Relaxed surfaces of Mg4Rh3GaPt (Amm2)

Miller indices refer to the conventional cell with roughly a = 4.3 Å, b = 4.3 Å, c = 29.0 Å. A slab's termination, or an adsorbate's site, needn't be the most stable one. Unless it was free, the lattice is the bulk crystal's, which may come from another functional.

A (001) slab (2 Ga, 8 Mg, 2 Pt and 6 Rh atoms), relaxed in RPBE with the first 12 atoms held:
18
Lattice="4.4308 0 0 0 4.4362 0 0 0 26.8192" pbc="T T F"
Mg 2.215 0 5.959
Mg 0 2.218 5.957
Rh 0 0 7.467
Rh 2.215 2.218 7.467
Ga 2.215 0 8.965
Ga 0 2.218 8.96
Rh 0 0 10.376
Rh 2.215 2.218 10.373
Mg 2.215 0 12.032
Mg 0 2.218 12.032
Rh 0 0 13.632
Pt 2.215 2.218 13.631
Mg 2.215 0 15.216
Mg 0 2.218 15.217
Pt 0 0 16.869
Rh 2.215 2.218 16.899
Mg 2.215 0 18.348
Mg 0 2.218 18.348

A (001) slab with H added as an adsorbate (4 Ga, 1 H, 16 Mg, 4 Pt and 12 Rh atoms), relaxed in RPBE with the first 24 atoms held:
37
Lattice="4.4308 4.4362 0 -4.4308 4.4362 0 0 0 26.8192" pbc="T T F"
Mg 0 2.218 5.954
Mg -2.215 4.436 5.954
Mg 2.215 4.436 5.954
Mg 0 6.654 5.954
Pt 0 0 7.433
Rh -2.215 2.218 7.403
Rh 2.215 2.218 7.403
Pt 0 4.436 7.433
Mg 0 2.218 9.084
Mg -2.215 4.436 9.083
Mg 2.215 4.436 9.083
Mg 0 6.654 9.084
Rh 0 0 10.688
Pt -2.215 2.218 10.688
Pt 2.215 2.218 10.688
Rh 0 4.436 10.688
Mg 0 2.218 12.288
Mg -2.215 4.436 12.287
Mg 2.215 4.436 12.287
Mg 0 6.654 12.288
Rh 0 0 13.943
Rh -2.215 2.218 13.946
Rh 2.215 2.218 13.946
Rh 0 4.436 13.943
Ga 0 2.219 15.334
Ga -2.215 4.436 15.334
Ga 2.214 4.436 15.334
Ga 0 6.653 15.334
Rh -2.215 2.218 16.835
Rh 2.216 2.218 16.835
Rh 0 4.436 16.821
Rh 0 0 16.918
Mg 0 2.273 18.336
Mg -2.16 4.436 18.336
Mg 2.16 4.436 18.336
Mg 0 6.599 18.336
H 0 0 18.611

A (001) slab with H added as an adsorbate (4 Ga, 1 H, 16 Mg, 4 Pt and 12 Rh atoms), relaxed in RPBE with the first 24 atoms held:
37
Lattice="4.4308 4.4362 0 -4.4308 4.4362 0 0 0 26.8192" pbc="T T F"
Mg 0 2.218 5.957
Mg -2.215 4.436 5.959
Mg 2.215 4.436 5.959
Mg 0 6.654 5.957
Rh 0 0 7.467
Rh -2.215 2.218 7.467
Rh 2.215 2.218 7.467
Rh 0 4.436 7.467
Ga 0 2.218 8.96
Ga -2.215 4.436 8.965
Ga 2.215 4.436 8.965
Ga 0 6.654 8.96
Rh 0 0 10.376
Rh -2.215 2.218 10.373
Rh 2.215 2.218 10.373
Rh 0 4.436 10.376
Mg 0 2.218 12.032
Mg -2.215 4.436 12.032
Mg 2.215 4.436 12.032
Mg 0 6.654 12.032
Rh 0 0 13.632
Pt -2.215 2.218 13.631
Pt 2.215 2.218 13.631
Rh 0 4.436 13.632
Mg -0.003 2.218 15.206
Mg -2.215 4.434 15.205
Mg 2.216 4.439 15.205
Mg 0.003 6.654 15.206
Pt 0 0 16.857
Rh 2.215 2.218 16.862
Pt 0 4.436 16.857
Rh -2.215 2.218 16.981
Mg 0.056 2.218 18.356
Mg 2.216 4.381 18.356
Mg -2.215 4.491 18.356
Mg -0.055 6.654 18.356
H -2.215 2.219 18.672

A (001) slab with CO added as an adsorbate (1 C, 4 Ga, 16 Mg, 1 O, 4 Pt and 12 Rh atoms), relaxed in RPBE with the first 24 atoms held:
38
Lattice="4.4308 4.4362 0 -4.4308 4.4362 0 0 0 26.8192" pbc="T T F"
Mg 0 2.218 5.957
Mg -2.215 4.436 5.959
Mg 2.215 4.436 5.959
Mg 0 6.654 5.957
Rh 0 0 7.467
Rh -2.215 2.218 7.467
Rh 2.215 2.218 7.467
Rh 0 4.436 7.467
Ga 0 2.218 8.96
Ga -2.215 4.436 8.965
Ga 2.215 4.436 8.965
Ga 0 6.654 8.96
Rh 0 0 10.376
Rh -2.215 2.218 10.373
Rh 2.215 2.218 10.373
Rh 0 4.436 10.376
Mg 0 2.218 12.032
Mg -2.215 4.436 12.032
Mg 2.215 4.436 12.032
Mg 0 6.654 12.032
Rh 0 0 13.632
Pt -2.215 2.218 13.631
Pt 2.215 2.218 13.631
Rh 0 4.436 13.632
Mg 0 2.218 15.229
Mg -2.215 4.436 15.228
Mg 2.215 4.436 15.228
Mg 0 6.654 15.238
Pt 0 0.022 16.887
Rh -2.199 2.218 16.904
Rh 2.199 2.218 16.904
Pt 0 4.414 16.888
Mg 0 6.654 18.346
Mg -2.216 4.437 18.373
Mg 2.215 4.436 18.373
Mg 0 2.218 18.466
C -0.001 2.209 20.751
O -0.004 2.207 21.906

A (001) slab with CO added as an adsorbate (1 C, 4 Ga, 16 Mg, 1 O, 4 Pt and 12 Rh atoms), relaxed in RPBE with the first 24 atoms held:
38
Lattice="4.4308 4.4362 0 -4.4308 4.4362 0 0 0 26.8192" pbc="T T F"
Mg 0 2.218 5.954
Mg -2.215 4.436 5.954
Mg 2.215 4.436 5.954
Mg 0 6.654 5.954
Pt 0 0 7.433
Rh -2.215 2.218 7.403
Rh 2.215 2.218 7.403
Pt 0 4.436 7.433
Mg 0 2.218 9.084
Mg -2.215 4.436 9.083
Mg 2.215 4.436 9.083
Mg 0 6.654 9.084
Rh 0 0 10.688
Pt -2.215 2.218 10.688
Pt 2.215 2.218 10.688
Rh 0 4.436 10.688
Mg 0 2.218 12.288
Mg -2.215 4.436 12.287
Mg 2.215 4.436 12.287
Mg 0 6.654 12.288
Rh 0 0 13.943
Rh -2.215 2.218 13.946
Rh 2.215 2.218 13.946
Rh 0 4.436 13.943
Ga 0 2.218 15.369
Ga -2.215 4.436 15.357
Ga 2.215 4.436 15.357
Ga 0 6.654 15.368
Rh 0 0.01 16.851
Rh -2.205 2.218 16.85
Rh 2.205 2.218 16.85
Rh 0 4.426 16.851
Mg -2.216 4.436 18.368
Mg 2.215 4.436 18.368
Mg 0 6.654 18.357
Mg 0 2.218 18.454
C -0.004 2.208 20.755
O -0.006 2.201 21.908

A (001) slab with CO added as an adsorbate (1 C, 4 Ga, 16 Mg, 1 O, 4 Pt and 12 Rh atoms), relaxed in RPBE with the first 24 atoms held:
38
Lattice="4.4308 4.4362 0 -4.4308 4.4362 0 0 0 26.8192" pbc="T T F"
Mg 0 2.218 5.957
Mg -2.215 4.436 5.959
Mg 2.215 4.436 5.959
Mg 0 6.654 5.957
Rh 0 0 7.467
Rh -2.215 2.218 7.467
Rh 2.215 2.218 7.467
Rh 0 4.436 7.467
Ga 0 2.218 8.96
Ga -2.215 4.436 8.965
Ga 2.215 4.436 8.965
Ga 0 6.654 8.96
Rh 0 0 10.376
Rh -2.215 2.218 10.373
Rh 2.215 2.218 10.373
Rh 0 4.436 10.376
Mg 0 2.218 12.032
Mg -2.215 4.436 12.032
Mg 2.215 4.436 12.032
Mg 0 6.654 12.032
Rh 0 0 13.632
Pt -2.215 2.218 13.631
Pt 2.215 2.218 13.631
Rh 0 4.436 13.632
Mg 0.001 2.218 15.234
Mg -2.222 4.439 15.224
Mg 2.209 4.433 15.224
Mg 0.014 6.654 15.25
Pt -0.017 4.421 16.893
Pt 4.414 4.452 16.893
Rh -2.205 6.654 16.923
Rh -2.146 2.218 17.067
Mg 2.198 4.344 18.391
Mg -2.232 4.529 18.392
Mg 0.09 2.219 18.493
Mg -0.04 6.654 18.47
C 2.087 6.654 19.076
O -1.407 2.222 19.954
